Relaxed crystal structures

MnCr2O4 (Fd-3m), relaxed in r2SCAN+U:
{"group": "Fd-3m", "origin": 2, "cell": {"a": 8.45}, "sites": [["Mn", "8a", 0.125, 0.125, 0.125], ["Cr", "16d", 0.5, 0.5, 0.5], ["O", "32e", 0.2641, 0.2641, 0.2641]]}

ZnCr2O4 (Fd-3m), relaxed in r2SCAN+U:
{"group": "Fd-3m", "origin": 2, "cell": {"a": 8.33}, "sites": [["Zn", "8a", 0.125, 0.125, 0.125], ["Cr", "16d", 0.5, 0.5, 0.5], ["O", "32e", 0.2612, 0.2612, 0.2612]]}

MnRh2O4 (Fd-3m), relaxed in r2SCAN+U:
{"group": "Fd-3m", "origin": 2, "cell": {"a": 8.634}, "sites": [["Mn", "8a", 0.125, 0.125, 0.125], ["Rh", "16d", 0.5, 0.5, 0.5], ["O", "32e", 0.2627, 0.2627, 0.2627]]}

MgFe2O4 (Fd-3m), relaxed in r2SCAN+U:
{"group": "Fd-3m", "origin": 2, "cell": {"a": 8.468}, "sites": [["Mg", "8a", 0.125, 0.125, 0.125], ["Fe", "16d", 0.5, 0.5, 0.5], ["O", "32e", 0.26, 0.26, 0.26]]}
